Relaxed structures: R3m Sb2TeSe2(0001) on Ibam Ba2ZnSb2(010)

10 cells of Sb2TeSe2(0001) on 3 of Ba2ZnSb2(010), with [10-10] along [100]; the film is strained by +1.6% and +1.1% in the plane and −1.2% along its normal. The learned potential PET-MAD placed the film on the substrate, for up to three pairs of terminations. DFT then relaxed up to 6 Å on each side of the interface, with the rest of the substrate held and the rest of the film rigid, and the same atoms of each slab alone.

The interface (48 Ba, 108 Sb, 60 Se, 30 Te and 24 Zn atoms), relaxed in r2SCAN+rVV10:
270
Lattice="0 7.2047 0 -20.9052 0 0 0 0 69.12" pbc="T T F"
Ba -17.415 1.533 7.269
Ba -10.447 1.533 7.269
Ba -3.479 1.533 7.269
Ba -20.902 5.69 7.268
Ba -13.934 5.69 7.268
Ba -6.965 5.69 7.268
Sb -20.901 2.134 7.615
Sb -13.932 2.134 7.615
Sb -6.964 2.134 7.615
Sb -17.417 5.096 7.614
Sb -10.448 5.096 7.614
Sb -3.48 5.096 7.614
Zn -19.158 3.612 9.185
Zn -15.676 3.614 9.186
Zn -12.19 3.612 9.185
Zn -8.707 3.614 9.186
Zn -5.222 3.612 9.185
Zn -1.739 3.614 9.186
Sb -17.415 2.128 10.703
Sb -10.446 2.128 10.703
Sb -3.478 2.128 10.703
Sb -20.9 5.089 10.704
Sb -13.931 5.089 10.704
Sb -6.963 5.089 10.704
Ba -20.899 1.453 11.113
Ba -13.93 1.453 11.113
Ba -6.962 1.453 11.113
Ba -17.419 5.762 11.116
Ba -10.451 5.762 11.116
Ba -3.482 5.762 11.116
Ba -17.421 2.139 14.284
Ba -10.453 2.139 14.284
Ba -3.484 2.139 14.284
Ba -13.937 5.066 14.284
Ba -6.968 5.066 14.284
Ba 0 5.066 14.284
Sb -13.937 1.48 14.658
Sb -6.968 1.48 14.658
Sb 0 1.48 14.658
Sb -17.421 5.725 14.658
Sb -10.453 5.725 14.658
Sb -3.484 5.725 14.658
Zn -19.163 0 16.223
Zn -15.679 0 16.223
Zn -12.195 0 16.223
Zn -8.71 0 16.223
Zn -5.226 0 16.223
Zn -1.742 0 16.223
Sb -17.421 1.48 17.788
Sb -10.453 1.48 17.788
Sb -3.484 1.48 17.788
Sb -13.937 5.725 17.788
Sb -6.968 5.725 17.788
Sb 0 5.725 17.788
Ba -13.937 2.139 18.162
Ba -6.968 2.139 18.162
Ba 0 2.139 18.162
Ba -17.421 5.066 18.162
Ba -10.453 5.066 18.162
Ba -3.484 5.066 18.162
Ba -17.421 1.464 21.371
Ba -10.453 1.464 21.371
Ba -3.484 1.464 21.371
Ba -13.937 5.741 21.371
Ba -6.968 5.741 21.371
Ba 0 5.741 21.371
Sb -13.937 2.123 21.745
Sb -6.968 2.123 21.745
Sb 0 2.123 21.745
Sb -17.421 5.082 21.745
Sb -10.453 5.082 21.745
Sb -3.484 5.082 21.745
Zn -19.163 3.602 23.31
Zn -15.679 3.602 23.31
Zn -12.195 3.602 23.31
Zn -8.71 3.602 23.31
Zn -5.226 3.602 23.31
Zn -1.742 3.602 23.31
Sb -17.421 2.123 24.875
Sb -10.453 2.123 24.875
Sb -3.484 2.123 24.875
Sb -13.937 5.082 24.875
Sb -6.968 5.082 24.875
Sb 0 5.082 24.875
Ba -13.937 1.464 25.249
Ba -6.968 1.464 25.249
Ba 0 1.464 25.249
Ba -17.421 5.741 25.249
Ba -10.453 5.741 25.249
Ba -3.484 5.741 25.249
Ba -17.416 2.145 28.458
Ba -10.45 2.127 28.462
Ba -3.498 2.139 28.46
Ba -0.005 5.041 28.453
Ba -13.928 5.051 28.462
Ba -6.977 5.055 28.466
Sb -13.927 1.471 28.84
Sb -0.006 1.471 28.819
Sb -17.416 5.719 28.812
Sb -3.496 5.715 28.828
Sb -6.978 1.473 28.851
Sb -10.451 5.702 28.861
Zn -19.163 7.195 30.353
Zn -15.675 7.197 30.377
Zn -12.188 7.189 30.412
Zn -8.716 7.19 30.423
Zn -5.237 7.197 30.4
Zn -1.75 7.194 30.365
Sb -17.423 1.494 31.913
Sb -10.453 1.505 31.92
Sb -3.489 1.496 31.917
Sb -13.948 5.684 31.918
Sb -6.966 5.684 31.929
Sb 0.001 5.681 31.894
Ba -17.445 5.175 32.345
Ba -20.898 1.985 32.366
Ba -13.966 2.059 32.384
Ba -6.952 2.091 32.404
Ba -10.468 5.093 32.434
Ba -3.453 5.151 32.368
Te -19.055 0.048 35.298
Te -14.844 0.018 35.335
Te -6.489 0.009 35.345
Te -10.675 0.084 35.321
Te -2.28 0.062 35.296
Te -16.917 3.595 35.443
Te -4.428 3.602 35.422
Te -12.718 3.676 35.383
Te -8.59 3.651 35.382
Te -0.232 3.694 35.431
Sb -10.666 2.486 37.141
Sb -12.745 6.099 37.102
Sb -8.594 6.076 37.117
Sb -0.219 6.135 37.069
Sb -19.038 2.425 37.18
Sb -14.838 2.369 37.21
Sb -6.494 2.355 37.224
Sb -2.308 2.45 37.172
Sb -16.943 6.02 37.174
Sb -4.389 6.03 37.152
Se -16.921 1.287 38.913
Se -12.76 1.261 38.939
Se -8.568 1.257 38.937
Se -4.421 1.275 38.923
Se -0.218 1.279 38.939
Se -18.993 4.839 38.928
Se -10.662 4.834 38.911
Se -2.337 4.831 38.921
Se -14.884 4.874 38.929
Se -6.466 4.886 38.925
Sb -19.031 0.075 40.757
Sb -14.85 0.075 40.757
Sb -10.669 0.075 40.757
Sb -6.488 0.075 40.757
Sb -2.307 0.075 40.757
Sb -16.941 3.677 40.757
Sb -12.759 3.677 40.757
Sb -8.579 3.677 40.757
Sb -4.397 3.677 40.757
Sb -0.216 3.677 40.757
Se -19.03 2.477 42.238
Se -14.849 2.477 42.238
Se -10.668 2.477 42.238
Se -6.487 2.477 42.238
Se -2.306 2.477 42.238
Se -16.94 6.08 42.238
Se -12.759 6.08 42.238
Se -8.578 6.08 42.238
Se -4.397 6.08 42.238
Se -0.215 6.08 42.238
Te -16.94 1.268 45.202
Te -12.759 1.268 45.202
Te -8.578 1.268 45.202
Te -4.397 1.268 45.202
Te -0.216 1.268 45.202
Te -19.03 4.87 45.202
Te -14.849 4.87 45.202
Te -10.668 4.87 45.202
Te -6.487 4.87 45.202
Te -2.306 4.87 45.202
Sb -19.031 0.07 46.948
Sb -14.85 0.07 46.948
Sb -10.669 0.07 46.948
Sb -6.488 0.07 46.948
Sb -2.307 0.07 46.948
Sb -16.941 3.673 46.948
Sb -12.759 3.673 46.948
Sb -8.579 3.673 46.948
Sb -4.397 3.673 46.948
Sb -0.216 3.673 46.948
Se -19.03 2.473 48.771
Se -14.849 2.473 48.771
Se -10.668 2.473 48.771
Se -6.487 2.473 48.771
Se -2.306 2.473 48.771
Se -16.939 6.075 48.771
Se -12.758 6.075 48.771
Se -8.578 6.075 48.771
Se -4.396 6.075 48.771
Se -0.215 6.075 48.771
Sb -16.941 1.276 50.553
Sb -12.759 1.276 50.553
Sb -8.579 1.276 50.553
Sb -4.397 1.276 50.553
Sb -0.216 1.276 50.553
Sb -19.031 4.878 50.553
Sb -14.85 4.878 50.553
Sb -10.669 4.878 50.553
Sb -6.488 4.878 50.553
Sb -2.307 4.878 50.553
Se -19.03 0.076 52.034
Se -14.849 0.076 52.034
Se -10.668 0.076 52.034
Se -6.487 0.076 52.034
Se -2.306 0.076 52.034
Se -16.94 3.678 52.034
Se -12.759 3.678 52.034
Se -8.578 3.678 52.034
Se -4.397 3.678 52.034
Se -0.215 3.678 52.034
Te -19.03 2.469 54.998
Te -14.849 2.469 54.998
Te -10.668 2.469 54.998
Te -6.487 2.469 54.998
Te -2.306 2.469 54.998
Te -16.94 6.071 54.998
Te -12.759 6.071 54.998
Te -8.578 6.071 54.998
Te -4.397 6.071 54.998
Te -0.216 6.071 54.998
Sb -16.941 1.271 56.744
Sb -12.759 1.271 56.744
Sb -8.579 1.271 56.744
Sb -4.397 1.271 56.744
Sb -0.216 1.271 56.744
Sb -19.031 4.873 56.744
Sb -14.85 4.873 56.744
Sb -10.669 4.873 56.744
Sb -6.488 4.873 56.744
Sb -2.307 4.873 56.744
Se -19.024 0.077 58.562
Se -14.843 0.077 58.562
Se -10.662 0.077 58.562
Se -6.481 0.077 58.562
Se -2.3 0.077 58.562
Se -16.934 3.68 58.562
Se -12.753 3.68 58.562
Se -8.572 3.68 58.562
Se -4.391 3.68 58.562
Se -0.21 3.68 58.562
Sb -19.029 2.481 60.371
Sb -14.848 2.481 60.371
Sb -10.667 2.481 60.371
Sb -6.486 2.481 60.371
Sb -2.305 2.481 60.371
Sb -16.938 6.084 60.371
Sb -12.757 6.084 60.371
Sb -8.576 6.084 60.371
Sb -4.395 6.084 60.371
Sb -0.214 6.084 60.371
Se -16.934 1.282 61.836
Se -12.753 1.282 61.836
Se -8.572 1.282 61.836
Se -4.391 1.282 61.836
Se -0.21 1.282 61.836
Se -19.025 4.885 61.836
Se -14.844 4.885 61.836
Se -10.663 4.885 61.836
Se -6.482 4.885 61.836
Se -2.301 4.885 61.836

The strained slab of R3m Sb2TeSe2(0001) alone (60 Sb, 60 Se and 30 Te atoms), relaxed in r2SCAN+rVV10:
150
Lattice="0 7.2047 0 -20.9052 0 0 0 0 40.32" pbc="T T F"
Te -19.031 0.025 6.932
Te -14.851 0.025 6.933
Te -10.669 0.024 6.933
Te -6.487 0.025 6.933
Te -2.306 0.024 6.932
Te -16.941 3.625 6.931
Te -12.76 3.629 6.931
Te -8.579 3.626 6.932
Te -4.395 3.627 6.931
Te -0.217 3.63 6.931
Sb -19.033 2.439 8.675
Sb -14.849 2.439 8.675
Sb -10.671 2.439 8.675
Sb -6.487 2.439 8.675
Sb -2.306 2.438 8.675
Sb -16.941 6.039 8.675
Sb -12.761 6.04 8.676
Sb -8.579 6.039 8.675
Sb -4.397 6.04 8.675
Sb -0.216 6.041 8.677
Se -16.94 1.24 10.483
Se -12.759 1.24 10.484
Se -8.578 1.24 10.483
Se -4.396 1.24 10.484
Se -0.216 1.24 10.485
Se -19.03 4.842 10.484
Se -14.85 4.843 10.485
Se -10.669 4.842 10.484
Se -6.487 4.843 10.484
Se -2.307 4.842 10.484
Sb -19.032 0.05 12.295
Sb -14.851 0.05 12.295
Sb -10.67 0.05 12.295
Sb -6.489 0.05 12.295
Sb -2.308 0.05 12.295
Sb -16.942 3.652 12.295
Sb -12.761 3.652 12.295
Sb -8.58 3.652 12.295
Sb -4.399 3.652 12.295
Sb -0.217 3.652 12.295
Se -19.031 2.452 13.776
Se -14.85 2.452 13.776
Se -10.669 2.452 13.776
Se -6.488 2.452 13.776
Se -2.307 2.452 13.776
Se -16.941 6.054 13.776
Se -12.76 6.054 13.776
Se -8.579 6.054 13.776
Se -4.398 6.054 13.776
Se -0.217 6.054 13.776
Te -16.941 1.243 16.74
Te -12.76 1.243 16.74
Te -8.579 1.243 16.74
Te -4.398 1.243 16.74
Te -0.217 1.243 16.74
Te -19.031 4.845 16.74
Te -14.85 4.845 16.74
Te -10.669 4.845 16.74
Te -6.488 4.845 16.74
Te -2.307 4.845 16.74
Sb -19.032 0.045 18.486
Sb -14.851 0.045 18.486
Sb -10.67 0.045 18.486
Sb -6.489 0.045 18.486
Sb -2.308 0.045 18.486
Sb -16.942 3.647 18.486
Sb -12.761 3.647 18.486
Sb -8.58 3.647 18.486
Sb -4.399 3.647 18.486
Sb -0.217 3.647 18.486
Se -19.031 2.448 20.308
Se -14.85 2.448 20.308
Se -10.669 2.448 20.308
Se -6.488 2.448 20.308
Se -2.307 2.448 20.308
Se -16.941 6.05 20.308
Se -12.76 6.05 20.308
Se -8.579 6.05 20.308
Se -4.397 6.05 20.308
Se -0.216 6.05 20.308
Sb -16.942 1.25 22.09
Sb -12.761 1.25 22.09
Sb -8.58 1.25 22.09
Sb -4.399 1.25 22.09
Sb -0.217 1.25 22.09
Sb -19.032 4.853 22.09
Sb -14.851 4.853 22.09
Sb -10.67 4.853 22.09
Sb -6.489 4.853 22.09
Sb -2.308 4.853 22.09
Se -19.031 0.05 23.572
Se -14.85 0.05 23.572
Se -10.669 0.05 23.572
Se -6.488 0.05 23.572
Se -2.307 0.05 23.572
Se -16.941 3.653 23.572
Se -12.76 3.653 23.572
Se -8.579 3.653 23.572
Se -4.398 3.653 23.572
Se -0.217 3.653 23.572
Te -19.031 2.443 26.535
Te -14.85 2.443 26.535
Te -10.669 2.443 26.535
Te -6.488 2.443 26.535
Te -2.307 2.443 26.535
Te -16.941 6.046 26.535
Te -12.76 6.046 26.535
Te -8.579 6.046 26.535
Te -4.398 6.046 26.535
Te -0.217 6.046 26.535
Sb -16.942 1.246 28.281
Sb -12.761 1.246 28.281
Sb -8.58 1.246 28.281
Sb -4.399 1.246 28.281
Sb -0.217 1.246 28.281
Sb -19.032 4.848 28.281
Sb -14.851 4.848 28.281
Sb -10.67 4.848 28.281
Sb -6.489 4.848 28.281
Sb -2.308 4.848 28.281
Se -19.025 0.052 30.1
Se -14.844 0.052 30.1
Se -10.663 0.052 30.1
Se -6.482 0.052 30.1
Se -2.301 0.052 30.1
Se -16.935 3.654 30.1
Se -12.754 3.654 30.1
Se -8.573 3.654 30.1
Se -4.392 3.654 30.1
Se -0.211 3.654 30.1
Sb -19.03 2.456 31.908
Sb -14.849 2.456 31.908
Sb -10.668 2.456 31.908
Sb -6.487 2.456 31.908
Sb -2.306 2.456 31.908
Sb -16.939 6.059 31.908
Sb -12.758 6.059 31.908
Sb -8.577 6.059 31.908
Sb -4.396 6.059 31.908
Sb -0.215 6.059 31.908
Se -16.935 1.257 33.374
Se -12.754 1.257 33.374
Se -8.573 1.257 33.374
Se -4.392 1.257 33.374
Se -0.211 1.257 33.374
Se -19.026 4.859 33.374
Se -14.845 4.859 33.374
Se -10.664 4.859 33.374
Se -6.483 4.859 33.374
Se -2.302 4.859 33.374
